Relaxed structures from a DFT study of Al substituting for Ir at the asymmetric 52.2° grain boundary (3 -4 0)/(2 -11 10) (Σ75) in CsCl-type IrAl

They can include metastable forms and reference structures, such as a clean host or a free molecule. Learned potentials proposed many of the starting structures, and made any amorphous part.

A form of the boundary (Al175Ir143), relaxed in r2SCAN:
318
Lattice="8.9808 0 -0.0071 -2.9936 14.968 0.0015 -1.3968 -1.6733 33.5174" pbc="T T T"
Ir 4.49 0 0
Ir 7.487 -0.001 0.008
Al 0.008 12.871 0.295
Al 2.999 12.873 0.295
Al 5.988 12.875 0.283
Ir -1.494 10.768 0.588
Ir 1.506 10.766 0.583
Ir 4.499 10.791 0.559
Al 0.005 8.662 0.903
Al 2.998 8.672 0.888
Al 5.989 8.67 0.871
Ir 1.498 6.582 1.228
Ir 4.492 6.599 1.184
Ir 7.475 6.584 1.221
Al -0.005 4.489 1.528
Al 2.982 4.482 1.506
Al 5.985 4.489 1.484
Ir 1.501 2.371 1.824
Ir 4.484 2.365 1.779
Ir 7.472 2.388 1.798
Al 0.001 0.286 2.11
Al 2.991 0.278 2.074
Al 5.986 0.282 2.103
Ir -1.491 13.172 2.366
Ir 1.505 13.152 2.369
Ir 4.496 13.168 2.384
Al 0.024 11.059 2.667
Al 3.008 11.068 2.684
Al 5.98 11.075 2.669
Ir -1.501 8.947 2.994
Ir 1.501 8.97 2.997
Ir 4.504 8.987 2.961
Al -0.014 6.868 3.372
Al 3.05 6.881 3.383
Al 5.909 6.891 3.442
Ir 4.496 4.766 3.511
Ir 1.491 4.774 3.578
Ir 7.449 4.769 3.584
Al -0.014 2.679 3.889
Al 5.905 2.679 3.948
Al 3.079 2.696 4.021
Ir 4.456 0.549 4.151
Ir 1.525 0.557 4.183
Ir 7.485 0.561 4.175
Al 0.025 13.444 4.545
Al 6.009 13.468 4.544
Al 3.009 13.476 4.557
Ir -1.474 11.365 4.693
Ir 1.528 11.384 4.738
Ir 4.499 11.415 4.759
Al 3.1 9.11 5.061
Al -0.066 9.24 5.122
Al 6.029 9.301 5.136
Ir 1.49 7.068 5.423
Ir -1.576 7.096 5.549
Al 3.149 5.11 5.573
Al 5.871 4.936 5.696
Al -0.081 5.051 5.666
Ir 1.48 3.017 5.938
Ir 7.441 2.867 5.974
Al 0.154 0.875 6.247
Al 5.726 1.029 6.164
Al 2.964 0.845 6.415
Al 5.203 7.399 6.702
Ir -1.446 13.725 6.725
Ir 1.534 13.745 6.715
Ir 4.564 13.848 6.739
Al -0.026 11.554 6.787
Al 6.146 11.559 6.761
Al 2.975 11.699 6.89
Ir 1.559 9.583 6.979
Ir 4.462 9.684 7.118
Al 0.035 7.777 7.444
Al 3.199 3.136 7.65
Ir 4.355 5.398 7.775
Al 1.742 5.535 7.752
Al -0.127 3.44 7.921
Al 5.963 3.54 8.01
Al 7.322 1.16 8.097
Al 7.038 6.188 8.19
Al 2.941 7.894 8.182
Ir 4.757 1.081 8.531
Al 6.328 9.293 8.664
Ir -1.465 11.609 8.924
Al 3.134 13.839 8.85
Al -2.816 14.27 8.917
Al 1.052 10.662 8.999
Al 4.879 11.659 8.971
Al 0.215 13.643 9.005
Al 2.34 1.268 9.653
Ir -0.097 1.867 9.821
Ir 3.805 3.403 9.982
Ir -1.262 4.595 10.033
Al 1.343 3.979 10.062
Ir 2.769 6.183 10.116
Al 5.299 5.476 10.165
Al 0.304 6.758 10.212
Al 6.376 2.226 10.26
Ir 6.88 7.567 10.418
Al 4.318 8.196 10.584
Al -0.786 9.726 10.818
Ir 5.698 10.298 10.918
Al 3.156 11.016 11.032
Ir 0.745 11.796 11.068
Ir 4.673 13.085 11.09
Al -1.778 12.528 11.195
Al 2.269 13.915 11.381
Ir 2.783 -0.426 11.502
Al 0.16 0.212 11.584
Al 4.262 1.652 11.81
Ir 1.812 2.334 11.968
Al -0.704 2.978 12.024
Ir 5.787 3.754 12.135
Al 3.284 4.487 12.173
Ir 0.798 5.163 12.259
Al -1.693 5.836 12.325
Al 2.246 7.346 12.353
Ir 4.778 6.557 12.483
Ir -0.209 7.948 12.666
Al 6.283 8.625 12.767
Al 1.267 10.005 12.842
Ir 3.757 9.343 12.87
Ir -1.242 10.761 13.104
Al 5.234 11.47 13.132
Ir 2.741 12.145 13.276
Al 0.253 12.849 13.377
Al 4.233 14.296 13.416
Ir -2.26 13.538 13.492
Ir 4.778 -0.035 13.699
Al 2.284 0.647 13.794
Ir -0.197 1.343 13.919
Al 6.309 1.997 13.863
Ir 3.794 2.763 14.109
Al 1.3 3.46 14.182
Ir -1.19 4.155 14.282
Al 5.278 4.85 14.376
Ir 2.781 5.568 14.461
Al 0.289 6.255 14.539
Ir 6.757 6.935 14.678
Al 4.265 7.652 14.751
Ir 1.778 8.344 14.837
Al -0.718 9.039 14.946
Ir 5.769 9.742 15.071
Al 3.263 10.437 15.137
Ir 0.764 11.131 15.251
Al -1.732 11.839 15.379
Ir 4.753 12.541 15.443
Al 2.27 13.234 15.55
Ir -0.233 13.927 15.683
Al 0.28 -0.338 15.786
Ir 6.78 0.362 15.852
Al 4.288 1.069 15.971
Ir 1.807 1.765 16.099
Al -0.698 2.448 16.173
Ir 5.788 3.156 16.253
Al 3.288 3.867 16.378
Ir 0.797 4.556 16.469
Al -1.705 5.243 16.563
Ir 4.772 5.95 16.674
Al 2.282 6.646 16.758
Ir -0.208 7.342 16.842
Al 6.268 8.049 16.953
Ir 3.767 8.737 17.047
Al 1.276 9.426 17.138
Ir -1.225 10.137 17.263
Al 5.262 10.845 17.344
Ir 2.756 11.528 17.417
Al 0.275 12.224 17.545
Ir -2.217 12.931 17.664
Al 4.284 13.631 17.731
Ir 4.796 -0.635 17.833
Al 2.294 0.059 17.966
Ir -0.19 0.752 18.073
Al 6.295 1.454 18.137
Ir 3.8 2.162 18.265
Al 1.3 2.855 18.379
Ir -1.205 3.551 18.445
Al 5.282 4.254 18.57
Ir 2.786 4.949 18.679
Al 0.298 5.64 18.765
Ir -2.193 6.358 18.838
Al 4.275 7.037 18.977
Ir 1.783 7.724 19.056
Al -0.714 8.443 19.14
Ir 5.754 9.138 19.234
Al 3.263 9.833 19.335
Ir 0.77 10.53 19.407
Ir 4.761 11.949 19.597
Al -1.745 11.296 19.653
Al 2.279 12.646 19.722
Ir -0.214 13.327 19.818
Ir 6.824 -0.245 20.025
Al 0.331 -1.003 20.1
Al 4.311 0.444 20.14
Ir 1.823 1.148 20.24
Al -0.67 1.823 20.384
Ir 5.806 2.531 20.412
Ir 0.807 3.95 20.646
Al 3.297 3.288 20.674
Al -1.719 4.667 20.749
Ir 4.772 5.345 20.85
Ir -0.214 6.736 21.033
Al 2.318 5.947 21.163
Al 6.256 7.457 21.191
Ir 3.765 8.13 21.257
Al 1.28 8.806 21.343
Ir -1.224 9.539 21.381
Al 5.267 10.315 21.492
Ir 2.752 10.959 21.548
Al 0.301 11.641 21.706
Al 4.403 13.081 21.933
Ir 1.781 13.719 22.015
Al 2.294 -0.622 22.135
Al 6.342 0.765 22.321
Ir -0.11 0.208 22.426
Ir 3.819 1.497 22.449
Al 1.407 2.277 22.484
Ir -1.134 2.995 22.598
Al 5.35 3.567 22.699
Al 0.246 5.097 22.932
Ir -2.316 5.726 23.098
Al 4.26 6.535 23.305
Al -1.812 11.067 23.256
Ir 1.794 7.11 23.4
Al -0.735 7.817 23.352
Ir 5.826 8.698 23.483
Al 3.221 9.314 23.454
Ir 0.759 9.89 23.534
Ir 4.66 11.425 23.695
Al 2.223 12.025 23.863
Al 4.348 -0.35 24.511
Al -0.316 1.634 24.545
Al 3.512 2.63 24.517
Al 7.38 -0.977 24.599
Ir 6.029 1.684 24.592
Al 1.43 -0.546 24.666
Al -1.765 4 24.852
Ir -0.194 12.212 24.986
Al 1.622 5.399 25.334
Al -2.474 7.105 25.326
Al -2.759 12.133 25.419
Al -1.399 9.753 25.506
Al 4.691 9.853 25.595
Ir 0.209 7.895 25.741
Al 2.821 7.758 25.764
Al 1.364 10.157 25.866
Al 4.529 5.516 26.072
Ir 0.102 3.609 26.398
Ir 3.004 3.709 26.537
Al 1.588 1.594 26.627
Al 4.59 1.738 26.729
Ir 0 -0.555 26.777
Ir 3.029 -0.452 26.801
Ir 6.01 -0.432 26.791
Al -1.582 1.734 26.756
Al -0.639 5.894 26.814
Al 1.6 12.447 27.102
Al 4.409 12.418 27.269
Al -1.162 12.264 27.352
Ir -2.877 10.426 27.542
Ir 3.083 10.276 27.578
Al 4.644 8.242 27.85
Al -1.307 8.356 27.82
Al 1.414 8.183 27.943
Ir 6.14 6.197 27.967
Ir 3.074 6.225 28.094
Al -1.466 3.992 28.38
Al 4.63 4.053 28.394
Al 1.463 4.183 28.455
Ir 0.065 1.878 28.757
Ir 3.036 1.909 28.779
Ir 6.037 1.928 28.823
Al -1.445 -0.175 28.972
Al 1.554 -0.183 28.959
Al 4.539 -0.151 28.971
Ir -2.921 12.732 29.341
Ir 3.039 12.736 29.333
Ir 0.108 12.744 29.365
Al 1.485 10.597 29.495
Al -1.342 10.614 29.568
Al 4.578 10.614 29.627
Ir -2.885 8.524 29.932
Ir 3.072 8.519 29.938
Ir 0.068 8.527 30.005
Al -1.345 6.402 30.074
Al 1.514 6.412 30.134
Al 4.578 6.425 30.144
Ir 3.063 4.323 30.519
Ir 6.065 4.346 30.522
Ir 0.06 4.305 30.556
Al -1.417 2.218 30.847
Al 1.556 2.224 30.833
Al 4.54 2.234 30.849
Ir 0.067 0.125 31.132
Ir 3.059 0.141 31.147
Ir 6.054 0.12 31.15
Al -1.422 13.011 31.413
Al 1.572 13.015 31.442
Al 4.563 13.006 31.406
Ir -2.908 10.905 31.718
Ir 0.08 10.928 31.737
Ir 3.063 10.922 31.692
Al -1.421 8.804 32.032
Al 1.582 8.811 32.01
Al 4.569 8.804 31.989
Ir -2.911 6.709 32.295
Ir 0.072 6.694 32.332
Ir 3.066 6.711 32.288
Al -1.425 4.623 32.645
Al 1.566 4.621 32.628
Al 4.559 4.63 32.613
Ir 3.058 2.527 32.933
Ir 6.058 2.525 32.928
Ir 0.065 2.501 32.957
Al -1.424 0.418 33.233
Al 1.565 0.42 33.221
Al 4.555 0.421 33.221
Ir 0.07 -1.674 33.506

A form of the boundary (Al179Ir147), relaxed in r2SCAN:
326
Lattice="8.9808 0 -0.0006 -2.9936 14.968 -0.0066 -0.8395 -6.747 34.3156" pbc="T T T"
Ir 4.49 0 0
Ir -1.492 14.952 0.02
Al 2.975 12.871 0.346
Al -0.011 12.862 0.35
Al 5.953 12.87 0.351
Ir -1.533 10.786 0.643
Ir 1.481 10.797 0.656
Ir 4.458 10.784 0.66
Al -0.018 8.704 0.93
Al 2.978 8.694 0.932
Al 5.957 8.691 0.923
Ir 4.49 6.553 1.147
Ir 1.506 6.56 1.168
Ir 7.484 6.572 1.156
Al 0.036 4.459 1.457
Al 3.02 4.459 1.467
Al 6.012 4.461 1.452
Ir 1.535 2.387 1.75
Ir 7.52 2.384 1.746
Ir 4.528 2.388 1.759
Al 0.007 0.285 2.071
Al 3.039 0.281 2.082
Al 6.021 0.289 2.082
Ir -1.516 13.136 2.429
Ir 1.491 13.166 2.439
Ir 4.462 13.16 2.445
Al -0.064 11.081 2.787
Al 3.016 11.1 2.905
Al 5.88 11.081 2.857
Ir -1.557 9 2.97
Ir 1.458 8.987 2.975
Ir 4.44 8.961 3.006
Al 2.997 6.849 3.248
Al 5.942 6.85 3.219
Al -0.026 6.862 3.199
Ir 7.53 4.733 3.533
Ir 1.534 4.736 3.577
Ir 4.536 4.742 3.574
Al 0.083 2.649 3.895
Al 3.071 2.662 3.908
Al 6.073 2.655 3.91
Ir 1.57 0.539 4.098
Ir 7.552 0.527 4.166
Ir 4.589 0.55 4.155
Al 5.967 13.421 4.532
Al -0.034 13.409 4.61
Ir 1.41 11.393 4.84
Al 2.975 13.397 4.756
Ir -1.702 11.384 4.994
Al -0.095 9.296 5.082
Al 5.837 9.316 5.133
Ir 1.425 7.141 5.212
Ir -1.567 7.157 5.199
Al 2.913 9.353 5.161
Ir 4.434 7.127 5.316
Al 3.074 4.96 5.737
Al 6.152 5.047 5.715
Al 0.05 5.066 5.772
Ir 7.681 2.881 6.033
Al 3.155 0.853 6.093
Ir 1.648 2.928 6.078
Ir 4.682 2.931 6.078
Al 0.235 0.761 6.154
Al 6.194 0.813 6.302
Al 5.19 11.487 6.736
Al 2.388 11.872 7.124
Al 2.709 7.153 7.21
Al -0.189 7.461 7.16
Al 6.102 7.662 7.255
Ir 1.208 9.607 7.294
Al -1.022 10.765 7.315
Ir 4.127 9.264 7.412
Ir 7.022 -1.192 7.645
Ir 4.812 5.399 7.809
Al -2.333 13.388 7.886
Al 4.466 -0.415 8.112
Ir 1.935 0.486 8.139
Al 6.384 3.401 8.087
Al 0.136 3.593 8.123
Al 3.516 2.578 8.334
Al -0.571 0.808 8.539
Al 2.564 5.066 8.908
Ir 0.302 5.984 9.012
Al 6.832 6.072 9.249
Al 4.288 7.367 9.241
Ir -0.982 8.678 9.206
Al 5.701 9.631 9.246
Al 1.532 8.146 9.325
Al 3.114 10.426 9.369
Al 0.533 10.91 9.465
Ir -1.874 11.587 9.595
Al 4.768 12.64 9.77
Ir 2.115 12.842 9.843
Al 2.472 -1.25 9.917
Al 6.439 0.14 10.084
Ir 4.004 0.836 10.284
Al 1.457 1.556 10.334
Ir -1.044 2.328 10.358
Al 5.507 2.877 10.611
Ir 3.068 3.566 10.774
Al 0.508 4.305 10.805
Al 4.633 5.547 11.049
Ir 2.204 6.438 11.138
Al -0.425 7.035 11.183
Ir 5.999 7.739 11.181
Al 3.568 8.539 11.495
Ir 1.099 9.227 11.49
Al -1.44 9.87 11.5
Ir 5.001 10.628 11.572
Al 2.547 11.329 11.827
Al 0.563 -2.2 11.862
Ir 0.064 11.986 11.851
Ir 7.053 -1.556 12.071
Al 4.542 -0.888 12.112
Al -0.445 0.503 12.158
Ir 2.035 -0.182 12.288
Ir 6.04 1.2 12.477
Al 3.534 1.877 12.603
Ir 1.006 2.604 12.69
Al -1.468 3.385 12.667
Ir 5.061 3.98 12.946
Al 2.559 4.69 12.996
Ir 0.088 5.412 13.11
Al 6.595 6.049 13.053
Ir 4.107 6.798 13.309
Al 1.589 7.494 13.375
Ir -0.92 8.199 13.446
Al 5.587 8.907 13.503
Ir 3.082 9.621 13.703
Al 0.557 10.306 13.756
Ir -1.927 11.001 13.825
Al 4.573 11.709 13.931
Ir 5.045 -2.57 14.093
Al 2.555 -1.873 14.134
Ir 0.06 -1.184 14.261
Al 6.557 -0.482 14.353
Ir 4.064 0.203 14.494
Al 1.544 0.904 14.547
Ir -0.948 1.601 14.642
Al 5.564 2.287 14.774
Ir 3.044 2.987 14.896
Al 0.558 3.697 14.958
Ir 7.059 4.402 15.073
Al 4.578 5.097 15.182
Ir 2.1 5.806 15.289
Al -0.42 6.503 15.353
Ir 6.082 7.202 15.446
Al 3.595 7.899 15.567
Ir 1.086 8.605 15.655
Al -1.423 9.299 15.732
Ir 5.077 10.001 15.851
Al 2.576 10.703 15.971
Al 0.566 -2.876 16.14
Ir 0.067 11.39 16.058
Ir 7.058 -2.182 16.268
Al 4.561 -1.485 16.371
Ir 2.057 -0.793 16.461
Al -0.438 -0.084 16.552
Ir 6.057 0.601 16.678
Al 3.559 1.298 16.76
Ir 1.05 1.997 16.851
Al -1.426 2.699 16.948
Ir 5.063 3.399 17.067
Al 2.573 4.103 17.156
Ir 0.082 4.807 17.246
Al 6.572 5.507 17.364
Ir 4.096 6.208 17.462
Al 1.587 6.907 17.552
Ir -0.912 7.604 17.634
Al 5.584 8.29 17.761
Ir 3.088 8.999 17.852
Al 0.585 9.691 17.942
Ir -1.912 10.387 18.045
Al 4.579 11.081 18.173
Ir 5.079 -3.184 18.255
Al 2.57 -2.497 18.341
Ir 0.068 -1.796 18.462
Al 6.568 -1.093 18.581
Ir 4.059 -0.4 18.658
Al 1.551 0.306 18.745
Ir -0.936 1.003 18.866
Al 5.565 1.702 18.96
Ir 3.046 2.399 19.024
Al 0.567 3.108 19.131
Ir -1.913 3.804 19.24
Al 4.588 4.509 19.354
Ir 2.102 5.218 19.416
Al -0.418 5.919 19.539
Ir 6.094 6.604 19.671
Al 3.601 7.302 19.765
Ir 1.081 8.003 19.818
Al -1.411 8.687 19.96
Ir 5.086 9.389 20.052
Al 2.591 10.079 20.179
Ir 0.101 10.776 20.22
Al 0.573 -3.504 20.382
Ir 7.072 -2.796 20.487
Al 4.588 -2.101 20.556
Ir 2.064 -1.415 20.61
Al -0.441 -0.702 20.809
Ir 6.065 0.007 20.867
Al 3.557 0.712 20.937
Ir 1.038 1.407 21.003
Ir 5.057 2.793 21.203
Al -1.449 2.156 21.26
Al 2.587 3.516 21.317
Ir 0.085 4.226 21.366
Al 6.614 4.821 21.646
Ir 4.14 5.602 21.623
Al 1.612 6.329 21.71
Ir -0.894 7.005 21.835
Ir 3.11 8.387 22.025
Al 5.591 7.702 22.155
Al 0.603 9.094 22.201
Ir -1.907 9.761 22.242
Ir 5.081 -3.781 22.462
Al 2.599 -3.124 22.485
Al 4.583 10.405 22.451
Ir 0.144 -2.422 22.74
Al 6.586 -1.664 22.812
Ir 4.046 -1.021 22.822
Al 1.577 -0.334 22.818
Ir -0.854 0.467 23.132
Al 5.571 1.17 23.13
Ir 2.942 1.767 23.175
Al 0.512 2.658 23.264
Al 4.638 3.901 23.508
Ir 2.078 4.64 23.538
Al -0.361 5.328 23.701
Ir 6.189 5.878 23.955
Al 3.688 6.65 23.978
Ir 1.142 7.369 24.028
Al -1.293 8.065 24.229
Al 2.673 9.456 24.395
Ir 3.031 -4.636 24.469
Al 0.377 -4.435 24.542
Ir 7.019 -3.382 24.718
Al 4.612 -2.704 24.848
Al 2.032 -2.22 24.943
Al 3.613 0.059 24.988
Al -0.555 -1.426 25.066
Ir 6.127 -0.473 25.106
Al 0.858 0.839 25.071
Al -1.687 2.133 25.064
Ir 4.844 2.221 25.3
Al 2.581 3.139 25.404
Al 5.717 7.398 25.773
Al 1.63 5.628 25.978
Al 5.01 4.613 26.19
Al -1.239 4.805 26.225
Ir 3.21 7.72 26.173
Al 0.68 8.621 26.201
Al 7.478 -5.182 26.427
Ir 0.334 2.807 26.504
Ir -1.877 9.397 26.667
Ir 1.019 -1.059 26.9
Al 6.168 -2.559 26.998
Ir 3.937 -1.401 27.018
Al -0.956 0.543 27.058
Al 2.436 1.053 27.103
Al 2.757 -3.666 27.189
Al 5.334 0.745 27.152
Al -0.044 -3.282 27.576
Al -1.048 7.393 28.01
Ir 0.464 5.275 28.234
Ir 3.498 5.278 28.234
Al 1.991 7.353 28.22
Al 4.91 7.445 28.159
Ir -2.536 5.325 28.28
Al 5.095 3.139 28.541
Al -1.006 3.158 28.598
Al 2.072 3.246 28.576
Ir 0.712 1.079 28.997
Ir 6.713 1.048 29.114
Ir 3.721 1.065 29.101
Al -0.692 -1.111 29.18
Al 2.233 -1.148 29.152
Al 5.241 -1.091 29.23
Ir 6.848 -3.178 29.318
Ir 3.736 -3.187 29.472
Al 2.17 -5.191 29.557
Al 5.18 -5.204 29.703
Al -0.822 -5.216 29.78
Ir -2.407 7.678 30.146
Ir 0.556 7.655 30.157
Ir 3.576 7.667 30.214
Al 2.074 5.544 30.405
Al -0.927 5.55 30.402
Al 5.062 5.556 30.418
Ir 0.61 3.464 30.738
Ir 3.612 3.47 30.735
Ir -2.384 3.472 30.78
Al 5.171 1.344 31.114
Al -0.796 1.356 31.093
Al 2.149 1.357 31.064
Ir 0.706 -0.756 31.307
Ir 3.688 -0.782 31.337
Ir 6.703 -0.794 31.342
Al 2.129 -2.895 31.408
Al -0.735 -2.875 31.456
Al 5.21 -2.876 31.525
Ir 0.684 -4.955 31.868
Ir 3.655 -4.961 31.873
Ir 6.662 -4.93 31.883
Al -0.875 7.917 32.23
Al 2.106 7.925 32.23
Al 5.139 7.92 32.242
Ir -2.374 5.822 32.567
Ir 0.617 5.817 32.554
Ir 3.611 5.818 32.563
Al 2.125 3.746 32.846
Al -0.866 3.745 32.861
Al 5.11 3.746 32.856
Ir 3.64 1.646 33.145
Ir -2.339 1.634 33.157
Ir 0.656 1.653 33.165
Al -0.811 -0.485 33.389
Al 2.168 -0.489 33.38
Al 5.164 -0.499 33.383
Ir 0.687 -2.578 33.652
Ir 3.665 -2.591 33.656
Ir 6.679 -2.581 33.669
Al -0.807 -4.665 33.962
Al 2.17 -4.665 33.967
Al 5.157 -4.656 33.962
Ir 3.644 8.222 34.286
